Relaxed structures from a DFT study of these cases:
- HfCl4 adsorbed on a full inhibitor layer of 2,2,6,6-tetramethyl-3,5-heptanedione (enol) (bound by Hthd → C11H19O2* + ½ H2; 1.9 per nm²) on bare Ru(0001)
- the reaction HfCl4 → HfCl3* + Cl* at a full inhibitor layer of 2,2,6,6-tetramethyl-3,5-heptanedione (enol) (bound by Hthd → C11H19O2* + ½ H2; 1.9 per nm²) on bare Ru(0001)
- HfCl4 adsorbed on a full inhibitor layer of 2,2,6,6-tetramethyl-3,5-heptanedione (enol) (bound by Hthd → C11H19O2* + ½ H2; 1.9 per nm²), less one molecule per cell, on bare Ru(0001)
- the reaction HfCl4 → HfCl3* + Cl* at a full inhibitor layer of 2,2,6,6-tetramethyl-3,5-heptanedione (enol) (bound by Hthd → C11H19O2* + ½ H2; 1.9 per nm²), less one molecule per cell, on bare Ru(0001)

They can include metastable forms and reference structures, such as a clean host or a free molecule. Learned potentials proposed many of the starting structures, and made any amorphous part.

A slab (C33Cl4H57HfO6Ru100), relaxed in r2SCAN+rVV10 with the first 50 atoms held:
201
Lattice="13.485 0 0 -6.7425 11.6784 0 0 0 30" pbc="T T F"
Ru 0 1.557 6
Ru 2.697 1.557 6
Ru 5.394 1.557 6
Ru 8.091 1.557 6
Ru 10.788 1.557 6
Ru -1.349 3.893 6
Ru 1.348 3.893 6
Ru 4.045 3.893 6
Ru 6.742 3.893 6
Ru 9.439 3.893 6
Ru -2.697 6.229 6
Ru 0 6.229 6
Ru 2.697 6.229 6
Ru 5.394 6.229 6
Ru 8.091 6.229 6
Ru -4.046 8.564 6
Ru -1.349 8.564 6
Ru 1.348 8.564 6
Ru 4.045 8.564 6
Ru 6.742 8.564 6
Ru -5.394 10.9 6
Ru -2.697 10.9 6
Ru 0 10.9 6
Ru 2.697 10.9 6
Ru 5.394 10.9 6
Ru 1.348 0.779 8.126
Ru 4.045 0.779 8.126
Ru 6.742 0.779 8.126
Ru 9.439 0.779 8.126
Ru 12.136 0.779 8.126
Ru 0 3.114 8.126
Ru 2.697 3.114 8.126
Ru 5.394 3.114 8.126
Ru 8.091 3.114 8.126
Ru 10.788 3.114 8.126
Ru -1.349 5.45 8.126
Ru 1.348 5.45 8.126
Ru 4.045 5.45 8.126
Ru 6.742 5.45 8.126
Ru 9.439 5.45 8.126
Ru -2.697 7.786 8.126
Ru 0 7.786 8.126
Ru 2.697 7.786 8.126
Ru 5.394 7.786 8.126
Ru 8.091 7.786 8.126
Ru -4.046 10.121 8.126
Ru -1.349 10.121 8.126
Ru 1.348 10.121 8.126
Ru 4.045 10.121 8.126
Ru 6.742 10.121 8.126
Ru 0.002 1.577 10.242
Ru -2.692 6.215 10.244
Ru 0.005 6.218 10.226
Ru 8.084 6.221 10.232
Ru -4.059 8.573 10.242
Ru -1.355 8.572 10.244
Ru 1.341 8.554 10.221
Ru -5.387 10.891 10.245
Ru 2.705 10.921 10.239
Ru 5.395 10.893 10.246
Ru 2.713 1.565 10.254
Ru 5.404 1.55 10.277
Ru 8.082 1.563 10.263
Ru 10.781 1.57 10.261
Ru -1.348 3.881 10.27
Ru 1.353 3.883 10.269
Ru 4.048 3.89 10.265
Ru 6.745 3.887 10.259
Ru 9.441 3.88 10.273
Ru 2.71 6.233 10.266
Ru 5.4 6.232 10.251
Ru 4.05 8.555 10.265
Ru 6.739 8.562 10.28
Ru -2.696 10.912 10.25
Ru -0.008 10.907 10.253
Ru 1.36 0.786 12.267
Ru 4.059 0.796 12.298
Ru 9.454 0.774 12.282
Ru 12.125 0.763 12.279
Ru 2.739 3.122 12.307
Ru 5.395 3.115 12.312
Ru 8.063 3.121 12.307
Ru 4.082 5.447 12.297
Ru 6.708 5.433 12.298
Ru 9.415 5.437 12.284
Ru -1.337 5.477 12.278
Ru 1.377 5.461 12.298
Ru -2.698 7.763 12.273
Ru -0.04 7.785 12.299
Ru 2.686 7.829 12.335
Ru 5.378 7.768 12.332
Ru -4.032 10.131 12.323
Ru -1.316 10.096 12.345
Ru 1.397 10.097 12.254
Ru 4.062 10.12 12.281
Ru 6.775 0.722 12.391
Ru 0.009 3.141 12.352
Ru 10.789 3.119 12.366
Ru 8.067 7.745 12.353
Ru 6.727 10.135 12.359
O 1.68 9.051 14.039
Cl -0.017 0.099 14.187
H 0.928 5.587 14.288
Cl 9.309 6.945 14.327
C 0.407 8.519 14.252
O 0.239 3.161 14.408
O 10.712 3.22 14.433
C -0.681 9.59 14.44
O 6.997 0.138 14.459
H 2.385 6.666 14.619
Cl -4.078 10.182 14.7
H -1.338 6.383 14.776
Hf 7.296 8.734 14.886
H -1.523 9.127 14.946
H 2.616 2.268 14.981
C 1.423 6.304 14.989
C -0.418 10.906 15.022
H 8.426 4.113 15.136
H 3.98 11.374 15.225
H 2.457 3.994 15.252
H 4.551 4.65 15.294
H 6.304 4.69 15.31
H 8.43 2.368 15.376
C 0.469 7.432 15.363
H 5.317 1.59 15.49
O 6.303 7.056 15.546
H 3.904 0.528 15.589
C -0.001 2.874 15.621
O 5.599 9.568 15.596
H 2.546 10.434 15.644
C 10.98 3.071 15.661
C -0.881 6.806 15.684
C 2.479 3.03 15.756
C 8.522 3.33 15.892
C 5.428 4.535 15.935
H 1.627 5.692 15.867
C 3.309 11.103 16.045
C 4.811 0.842 16.103
H -1.594 7.504 16.125
C -1.258 2.761 16.206
H 10.212 5.552 16.22
H 5.446 3.513 16.313
H 9.564 0.334 16.384
H 1.407 0.568 16.437
H 3.345 3 16.409
H -0.741 5.985 16.389
H 2.131 8.283 16.427
C -1.005 11.336 16.387
C 5.459 6.913 16.507
C 1.219 2.756 16.557
H 7.692 3.42 16.587
C 9.848 3.434 16.636
C 1.078 8.08 16.61
C 4.82 9.262 16.576
H -2.593 9.833 16.636
H 12.522 0.082 16.803
H 7.412 0.995 16.761
H 0.587 9.021 16.848
C 4.708 7.961 17.034
H 4.519 1.296 17.053
C 10.151 4.88 17.073
C 5.388 5.528 17.094
C 1.343 1.36 17.183
Cl 8.155 8.756 17.197
C -1.766 10.277 17.184
C 4.108 10.443 17.182
C 6.893 0.178 17.255
H -1.252 2.586 17.27
H 0.938 4.773 17.405
H 3.234 5.483 17.402
H 7.531 5.611 17.395
H 0.993 7.418 17.477
H -1.121 9.478 17.547
H 0.869 11.071 17.485
H -2.382 4.914 17.606
H 9.573 1.555 17.748
C 1.072 3.741 17.731
H 9.379 5.248 17.748
C 5.236 11.37 17.656
H 2.259 1.327 17.779
H 4.023 7.754 17.838
H 0.513 1.146 17.853
C 9.78 2.607 17.925
C 4.154 5.297 17.956
C 6.638 5.406 17.979
H -2.199 10.761 18.064
H 6.479 0.543 18.199
H 11.557 0.526 18.216
H 2.44 9.404 18.172
H 4.145 4.256 18.287
H 5.936 10.833 18.301
H 0.217 3.483 18.357
H 1.962 3.693 18.359
H 6.699 4.395 18.391
C 3.252 10.092 18.396
H 10.691 2.686 18.52
H 8.966 3.004 18.537
H 6.601 6.119 18.805
H 2.813 11.007 18.797
H 4.156 5.921 18.853
H 3.869 9.655 19.186

A slab (C33Cl4H57HfO6Ru100), relaxed in r2SCAN+rVV10 with the first 50 atoms held:
201
Lattice="13.485 0 0 -6.7425 11.6784 0 0 0 30" pbc="T T F"
Ru 0 1.557 6
Ru 2.697 1.557 6
Ru 5.394 1.557 6
Ru 8.091 1.557 6
Ru 10.788 1.557 6
Ru -1.349 3.893 6
Ru 1.348 3.893 6
Ru 4.045 3.893 6
Ru 6.742 3.893 6
Ru 9.439 3.893 6
Ru -2.697 6.229 6
Ru 0 6.229 6
Ru 2.697 6.229 6
Ru 5.394 6.229 6
Ru 8.091 6.229 6
Ru -4.046 8.564 6
Ru -1.349 8.564 6
Ru 1.348 8.564 6
Ru 4.045 8.564 6
Ru 6.742 8.564 6
Ru -5.394 10.9 6
Ru -2.697 10.9 6
Ru 0 10.9 6
Ru 2.697 10.9 6
Ru 5.394 10.9 6
Ru 1.348 0.779 8.126
Ru 4.045 0.779 8.126
Ru 6.742 0.779 8.126
Ru 9.439 0.779 8.126
Ru 12.136 0.779 8.126
Ru 0 3.114 8.126
Ru 2.697 3.114 8.126
Ru 5.394 3.114 8.126
Ru 8.091 3.114 8.126
Ru 10.788 3.114 8.126
Ru -1.349 5.45 8.126
Ru 1.348 5.45 8.126
Ru 4.045 5.45 8.126
Ru 6.742 5.45 8.126
Ru 9.439 5.45 8.126
Ru -2.697 7.786 8.126
Ru 0 7.786 8.126
Ru 2.697 7.786 8.126
Ru 5.394 7.786 8.126
Ru 8.091 7.786 8.126
Ru -4.046 10.121 8.126
Ru -1.349 10.121 8.126
Ru 1.348 10.121 8.126
Ru 4.045 10.121 8.126
Ru 6.742 10.121 8.126
Ru 5.384 1.554 10.25
Ru 4.039 3.891 10.24
Ru 6.746 3.897 10.25
Ru 9.445 3.895 10.25
Ru -2.684 6.23 10.245
Ru -0.006 6.226 10.239
Ru 2.7 6.229 10.244
Ru 5.4 6.235 10.243
Ru -1.352 8.55 10.243
Ru 1.348 8.57 10.236
Ru 4.045 8.558 10.211
Ru 6.736 8.564 10.243
Ru 2.697 10.899 10.248
Ru 10.805 1.546 10.282
Ru -0.014 1.555 10.287
Ru 2.699 1.552 10.259
Ru 8.081 1.555 10.254
Ru -1.347 3.906 10.269
Ru 1.331 3.884 10.258
Ru 8.099 6.23 10.265
Ru -4.04 8.574 10.258
Ru -5.382 10.909 10.258
Ru -2.692 10.91 10.255
Ru -0.009 10.911 10.259
Ru 5.394 10.899 10.269
Ru 1.355 0.782 12.295
Ru 6.684 0.804 12.325
Ru 9.394 0.778 12.293
Ru 2.688 3.122 12.273
Ru 10.786 3.097 12.304
Ru 5.379 3.152 12.272
Ru 8.091 3.154 12.271
Ru 1.377 5.462 12.272
Ru 4.053 5.475 12.263
Ru 6.765 5.467 12.277
Ru 9.425 5.472 12.294
Ru -2.71 7.783 12.296
Ru -0.011 7.784 12.271
Ru 2.684 7.776 12.261
Ru 5.365 7.765 12.31
Ru 8.116 7.764 12.287
Ru -4.025 10.119 12.29
Ru -1.319 10.081 12.325
Ru 1.345 10.068 12.273
Ru 6.809 10.097 12.317
Ru 12.125 0.697 12.398
Ru 0.01 3.144 12.361
Ru 4.043 10.09 12.393
Ru 4.002 0.834 12.503
Ru -1.333 5.464 12.529
H 8.497 0.419 14.04
O 6.2 1.059 14.314
C 4.605 9.27 14.328
O 11.752 0.067 14.394
O 10.715 3.03 14.397
O -0.047 3.618 14.365
H 4.59 4.238 14.377
H 1.95 6.58 14.438
H 1.416 9.723 14.409
O 6.926 9.651 14.431
C 4.16 10.732 14.416
C 3.91 0.161 14.542
C 4.901 1.294 14.484
C -0.471 4.859 14.55
O -1.327 10.027 14.469
H 6.239 3.586 14.625
H 2.176 4.819 14.631
C -1.926 5.196 14.603
H 3.845 8.624 14.74
C 5.918 8.999 14.836
H 9.792 1.378 14.914
H 2.582 2.757 14.948
H 2.995 0.457 15.032
C 9.072 0.574 14.998
C 10.739 4.108 15.038
H 6.662 6.281 14.957
H -0.245 7.632 15.032
C 5.257 3.729 15.091
C 1.836 5.731 15.13
H -2.112 6.131 15.107
C -2.252 10.634 15.059
H 8.155 4.677 15.184
H 8.011 7.378 15.215
H 8.342 2.942 15.407
H -4.215 8.915 15.359
C 1.895 9.875 15.396
C 2.973 10.944 15.389
C 4.653 2.41 15.54
H -2.662 8.083 15.475
C 0.395 5.622 15.593
H 4.418 6.767 15.63
H 8.262 0.849 15.676
C 7.108 6.977 15.674
H 2.244 8.896 15.727
C 3.184 2.644 15.861
C 8.466 3.908 15.893
H 5.394 4.414 15.932
C -0.091 7.02 15.931
H 2.507 5.913 15.974
C 6.101 8.065 16.039
C -3.36 8.725 16.013
H 1.09 10.19 16.06
C 9.918 4.132 16.328
H 2.745 1.839 16.445
H 3.086 3.56 16.445
C -2.7 10.049 16.398
H 9.669 6.273 16.461
H -1.013 7.012 16.511
C 4.822 7.348 16.462
H 0.665 7.515 16.545
H -4.633 11.037 16.547
H 6.476 1.93 16.626
H 7.381 6.423 16.574
H 10.409 2.047 16.715
H 0.783 3.781 16.677
H 11.131 0.04 16.848
C 5.404 1.979 16.813
H 7.805 3.95 16.764
H 4.05 8.026 16.829
H -0.712 9.267 16.769
C 3.532 11.048 16.817
C 0.363 4.765 16.872
H -3.712 8.221 16.914
H 7.569 9.393 16.927
Cl 0.026 1.134 16.994
C 10.002 5.448 17.084
H 5.076 1.002 17.162
C 10.372 2.993 17.245
H -0.658 4.639 17.235
C 6.64 8.905 17.204
H 3.843 10.068 17.18
C -3.741 10.87 17.151
H 5.059 6.651 17.271
C -1.487 9.808 17.3
H -2.473 5.662 17.438
H 3.388 0.155 17.482
H 5.928 9.675 17.503
H 2.761 11.426 17.494
H 5.217 2.703 17.61
H 11.361 3.193 17.655
H 0.945 5.258 17.657
H -1.066 10.749 17.661
H 9.348 5.403 17.959
H -4.042 10.312 18.042
H 9.672 2.903 18.08
H 6.827 8.257 18.064
H -1.792 9.22 18.17
Hf 0.556 1.322 19.216
Cl 2.64 2.272 19.497
Cl -6.24 10.919 20.207
Cl -0.988 2.671 20.267

A slab (C33Cl4H57HfO6Ru100), relaxed in r2SCAN+rVV10 with the first 50 atoms held:
201
Lattice="13.485 0 0 -6.7425 11.6784 0 0 0 30" pbc="T T F"
Ru 0 1.557 6
Ru 2.697 1.557 6
Ru 5.394 1.557 6
Ru 8.091 1.557 6
Ru 10.788 1.557 6
Ru -1.349 3.893 6
Ru 1.348 3.893 6
Ru 4.045 3.893 6
Ru 6.742 3.893 6
Ru 9.439 3.893 6
Ru -2.697 6.229 6
Ru 0 6.229 6
Ru 2.697 6.229 6
Ru 5.394 6.229 6
Ru 8.091 6.229 6
Ru -4.046 8.564 6
Ru -1.349 8.564 6
Ru 1.348 8.564 6
Ru 4.045 8.564 6
Ru 6.742 8.564 6
Ru -5.394 10.9 6
Ru -2.697 10.9 6
Ru 0 10.9 6
Ru 2.697 10.9 6
Ru 5.394 10.9 6
Ru 1.348 0.779 8.126
Ru 4.045 0.779 8.126
Ru 6.742 0.779 8.126
Ru 9.439 0.779 8.126
Ru 12.136 0.779 8.126
Ru 0 3.114 8.126
Ru 2.697 3.114 8.126
Ru 5.394 3.114 8.126
Ru 8.091 3.114 8.126
Ru 10.788 3.114 8.126
Ru -1.349 5.45 8.126
Ru 1.348 5.45 8.126
Ru 4.045 5.45 8.126
Ru 6.742 5.45 8.126
Ru 9.439 5.45 8.126
Ru -2.697 7.786 8.126
Ru 0 7.786 8.126
Ru 2.697 7.786 8.126
Ru 5.394 7.786 8.126
Ru 8.091 7.786 8.126
Ru -4.046 10.121 8.126
Ru -1.349 10.121 8.126
Ru 1.348 10.121 8.126
Ru 4.045 10.121 8.126
Ru 6.742 10.121 8.126
Ru 4.039 3.892 10.241
Ru -2.684 6.231 10.243
Ru -0.006 6.225 10.242
Ru 2.702 6.23 10.243
Ru 5.401 6.234 10.244
Ru -1.351 8.55 10.245
Ru 1.348 8.571 10.238
Ru 4.046 8.558 10.21
Ru 6.736 8.564 10.242
Ru 2.697 10.896 10.248
Ru 10.805 1.546 10.281
Ru -0.012 1.554 10.282
Ru 2.7 1.552 10.258
Ru 5.384 1.553 10.251
Ru 8.079 1.555 10.253
Ru -1.348 3.906 10.268
Ru 1.332 3.885 10.258
Ru 6.746 3.897 10.252
Ru 9.444 3.895 10.25
Ru 8.1 6.23 10.266
Ru -4.039 8.574 10.259
Ru -5.38 10.909 10.256
Ru -2.692 10.909 10.255
Ru -0.009 10.912 10.261
Ru 5.393 10.898 10.268
Ru 1.357 0.782 12.293
Ru 6.685 0.807 12.331
Ru 9.393 0.776 12.291
Ru 2.689 3.117 12.271
Ru 10.781 3.098 12.304
Ru 5.378 3.151 12.274
Ru 8.089 3.155 12.274
Ru 1.379 5.466 12.272
Ru 4.06 5.472 12.262
Ru 6.765 5.464 12.28
Ru 9.426 5.472 12.293
Ru -2.708 7.781 12.296
Ru -0.012 7.787 12.274
Ru 2.685 7.78 12.262
Ru 5.367 7.766 12.31
Ru 8.114 7.763 12.287
Ru -4.022 10.119 12.291
Ru -1.316 10.083 12.329
Ru 1.347 10.068 12.276
Ru 6.811 10.096 12.313
Ru 12.127 0.699 12.392
Ru 0.005 3.14 12.352
Ru 4.044 10.089 12.395
Ru 4.001 0.833 12.501
Ru -1.331 5.461 12.536
H 8.502 0.368 14.062
O 6.189 1.086 14.321
O -0.097 3.581 14.348
H 1.934 6.491 14.345
C 4.619 9.263 14.322
O 11.783 0.062 14.383
O 10.674 3.042 14.395
H 4.557 4.248 14.43
O 6.942 9.637 14.417
C 4.188 10.732 14.418
C 3.907 0.158 14.537
C 4.887 1.303 14.493
C -0.496 4.839 14.518
H 1.535 9.625 14.482
O -1.316 10.037 14.476
H 2.142 4.723 14.575
C -1.948 5.197 14.6
H 6.202 3.617 14.71
H 3.857 8.626 14.742
C 5.935 8.984 14.823
H 9.781 1.376 14.896
H 2.988 0.446 15.025
C 9.083 0.556 15.008
H 2.536 2.695 14.976
C 10.723 4.11 15.049
H 6.651 6.25 14.95
H -0.188 7.606 15.006
C 1.828 5.653 15.057
H -2.114 6.13 15.115
C -2.252 10.636 15.059
C 5.209 3.736 15.154
H 8.016 7.336 15.183
H 8.146 4.64 15.293
H -4.231 8.93 15.31
H -2.683 8.089 15.433
C 3.024 10.95 15.416
H 8.353 2.909 15.517
C 1.965 9.861 15.475
C 4.617 2.398 15.568
C 0.397 5.579 15.553
H 4.41 6.78 15.642
H 8.28 0.828 15.696
C 7.112 6.949 15.655
C 3.141 2.605 15.889
H 2.529 5.852 15.872
C -0.049 6.987 15.904
H 2.328 8.92 15.892
C 8.487 3.878 15.995
H 5.311 4.402 16.016
C 6.121 8.05 16.024
C -3.385 8.728 15.971
H 1.132 10.205 16.091
C 9.955 4.117 16.371
C -2.72 10.041 16.388
H 2.713 1.803 16.491
H 3.029 3.53 16.457
H 9.687 6.255 16.527
H -0.971 7.003 16.484
C 4.84 7.35 16.468
H 0.72 7.463 16.519
H 0.641 3.677 16.606
H 7.39 6.401 16.558
H -4.644 11.071 16.557
H 6.445 1.965 16.663
H 10.444 2.03 16.719
H 11.249 0.078 16.796
C 5.37 1.95 16.834
C 0.362 4.707 16.819
H -0.74 9.231 16.754
C 3.637 11.099 16.819
H 7.859 3.921 16.888
H 4.088 8.039 16.858
H -3.75 8.211 16.86
H 7.628 9.341 16.895
H 5.092 0.941 17.13
C 10.051 5.43 17.132
C 6.687 8.886 17.181
H 3.947 10.126 17.203
C -3.755 10.863 17.155
C 10.464 2.972 17.254
H -0.624 4.721 17.282
H 5.084 6.646 17.267
C -1.517 9.763 17.294
H 3.389 0.127 17.522
H 1.089 5.129 17.527
H -2.417 5.659 17.455
H 6.001 9.68 17.477
H 2.9 11.51 17.513
H 11.487 3.148 17.59
H 5.133 2.628 17.659
H -1.09 10.688 17.688
H 9.428 5.371 18.028
H 6.858 8.237 18.045
H -4.073 10.287 18.028
H 9.826 2.889 18.137
H -1.834 9.152 18.143
Cl 3.39 4.977 19.127
Cl 0.043 6.817 19.725
Cl 0.18 2.956 19.777
Hf 1.311 4.931 20.147
Cl 1.743 4.977 22.402

A slab (C33Cl4H57HfO6Ru100), relaxed in r2SCAN+rVV10 with the first 50 atoms held:
201
Lattice="13.485 0 0 -6.7425 11.6784 0 0 0 30" pbc="T T F"
Ru 0 1.557 6
Ru 2.697 1.557 6
Ru 5.394 1.557 6
Ru 8.091 1.557 6
Ru 10.788 1.557 6
Ru -1.349 3.893 6
Ru 1.348 3.893 6
Ru 4.045 3.893 6
Ru 6.742 3.893 6
Ru 9.439 3.893 6
Ru -2.697 6.229 6
Ru 0 6.229 6
Ru 2.697 6.229 6
Ru 5.394 6.229 6
Ru 8.091 6.229 6
Ru -4.046 8.564 6
Ru -1.349 8.564 6
Ru 1.348 8.564 6
Ru 4.045 8.564 6
Ru 6.742 8.564 6
Ru -5.394 10.9 6
Ru -2.697 10.9 6
Ru 0 10.9 6
Ru 2.697 10.9 6
Ru 5.394 10.9 6
Ru 1.348 0.779 8.126
Ru 4.045 0.779 8.126
Ru 6.742 0.779 8.126
Ru 9.439 0.779 8.126
Ru 12.136 0.779 8.126
Ru 0 3.114 8.126
Ru 2.697 3.114 8.126
Ru 5.394 3.114 8.126
Ru 8.091 3.114 8.126
Ru 10.788 3.114 8.126
Ru -1.349 5.45 8.126
Ru 1.348 5.45 8.126
Ru 4.045 5.45 8.126
Ru 6.742 5.45 8.126
Ru 9.439 5.45 8.126
Ru -2.697 7.786 8.126
Ru 0 7.786 8.126
Ru 2.697 7.786 8.126
Ru 5.394 7.786 8.126
Ru 8.091 7.786 8.126
Ru -4.046 10.121 8.126
Ru -1.349 10.121 8.126
Ru 1.348 10.121 8.126
Ru 4.045 10.121 8.126
Ru 6.742 10.121 8.126
Ru 5.383 1.555 10.249
Ru 4.038 3.891 10.242
Ru 6.747 3.898 10.249
Ru 9.445 3.894 10.25
Ru -2.683 6.231 10.246
Ru -0.005 6.226 10.239
Ru 2.699 6.23 10.246
Ru 5.4 6.235 10.243
Ru -1.352 8.55 10.243
Ru 1.348 8.571 10.239
Ru 4.045 8.559 10.212
Ru 6.736 8.565 10.243
Ru 2.698 10.896 10.248
Ru 10.806 1.546 10.281
Ru -0.013 1.555 10.287
Ru 2.699 1.551 10.258
Ru 8.08 1.555 10.251
Ru -1.347 3.906 10.269
Ru 1.331 3.884 10.257
Ru 8.099 6.231 10.265
Ru -4.04 8.575 10.258
Ru -5.382 10.909 10.258
Ru -2.692 10.91 10.256
Ru -0.008 10.911 10.259
Ru 5.394 10.899 10.271
Ru 1.357 0.781 12.295
Ru 6.684 0.807 12.321
Ru 9.393 0.779 12.289
Ru 2.688 3.122 12.273
Ru 10.789 3.097 12.305
Ru 5.38 3.152 12.272
Ru 8.092 3.154 12.272
Ru 1.374 5.464 12.27
Ru 4.049 5.472 12.262
Ru 6.764 5.468 12.278
Ru 9.424 5.474 12.292
Ru -2.711 7.785 12.296
Ru -0.01 7.782 12.273
Ru 2.682 7.773 12.264
Ru 5.367 7.762 12.307
Ru 8.114 7.763 12.287
Ru -4.025 10.12 12.292
Ru -1.319 10.084 12.327
Ru 1.345 10.07 12.275
Ru 6.808 10.097 12.317
Ru 12.125 0.699 12.395
Ru 0.011 3.145 12.36
Ru 4.047 10.09 12.397
Ru 4 0.829 12.5
Ru -1.332 5.466 12.519
H 8.48 0.392 14.029
O 6.203 1.083 14.309
C 4.604 9.283 14.339
O 11.762 0.077 14.395
O 10.734 3.032 14.399
O -0.02 3.63 14.367
H 4.556 4.272 14.401
H 1.568 9.593 14.396
O 6.925 9.663 14.433
C 4.17 10.745 14.424
C 3.918 0.174 14.541
C 4.902 1.313 14.478
H 1.996 6.608 14.502
O -1.312 10.046 14.472
H 6.212 3.627 14.609
C -0.448 4.867 14.555
C -1.903 5.199 14.597
H 2.204 4.846 14.663
H 3.843 8.641 14.756
C 5.919 9.016 14.847
H 9.78 1.385 14.864
H 3.001 0.465 15.031
C 9.064 0.579 14.974
H 2.573 2.763 14.959
C 10.753 4.114 15.031
H 6.651 6.302 14.97
H -0.228 7.644 15.025
C 5.238 3.756 15.094
H 8.168 4.716 15.142
H -2.095 6.136 15.094
C -2.239 10.652 15.061
C 1.858 5.748 15.174
H 8.008 7.392 15.216
H 8.339 2.978 15.363
H -4.216 8.951 15.353
C 1.92 9.875 15.409
C 2.98 10.963 15.392
C 4.65 2.426 15.537
H -2.671 8.104 15.46
C 0.405 5.637 15.603
H 8.262 0.871 15.654
H 4.413 6.798 15.667
C 7.106 6.996 15.683
C 3.181 2.644 15.867
C 8.464 3.943 15.854
H 5.388 4.427 15.944
C -0.09 7.034 15.929
H 2.256 8.95 15.882
H 1.041 10.234 15.945
H 2.503 5.907 16.043
C -3.362 8.749 16.004
C 6.107 8.09 16.053
C 9.912 4.153 16.308
H 2.752 1.831 16.446
H 9.69 6.297 16.432
C -2.688 10.064 16.399
H 3.079 3.554 16.461
H -1.021 7.029 16.493
C 4.829 7.38 16.492
H 6.487 1.988 16.616
H 7.383 6.443 16.582
H 0.656 7.531 16.554
H -4.612 11.069 16.564
H 10.339 2.061 16.709
H 0.8 3.807 16.703
H 7.794 3.987 16.716
H 11.109 0.121 16.843
C 5.414 1.992 16.801
H -0.702 9.271 16.759
C 3.535 11.099 16.817
C 0.352 4.782 16.884
H 4.065 8.065 16.865
H -3.717 8.242 16.902
H 7.586 9.419 16.92
Cl 0.026 1.159 16.977
H 5.125 0.994 17.122
C 10.002 5.47 17.062
C 10.338 3.011 17.231
H -0.677 4.632 17.215
C 6.659 8.934 17.208
H 3.882 10.134 17.188
C -3.719 10.888 17.163
H 5.071 6.685 17.301
C -1.476 9.806 17.298
H -2.477 5.672 17.432
H 3.42 0.166 17.502
H 5.952 9.708 17.51
H 2.751 11.454 17.493
H 5.198 2.688 17.616
H 11.336 3.182 17.632
H 0.897 5.289 17.685
H -1.053 10.741 17.672
H 9.333 5.436 17.926
H -4.022 10.325 18.05
H 9.642 2.951 18.073
H 6.852 8.291 18.071
H -1.782 9.206 18.158
Hf 0.543 1.371 19.2
Cl 2.623 2.329 19.488
Cl -1.012 2.718 20.238
Cl -6.247 10.973 20.201
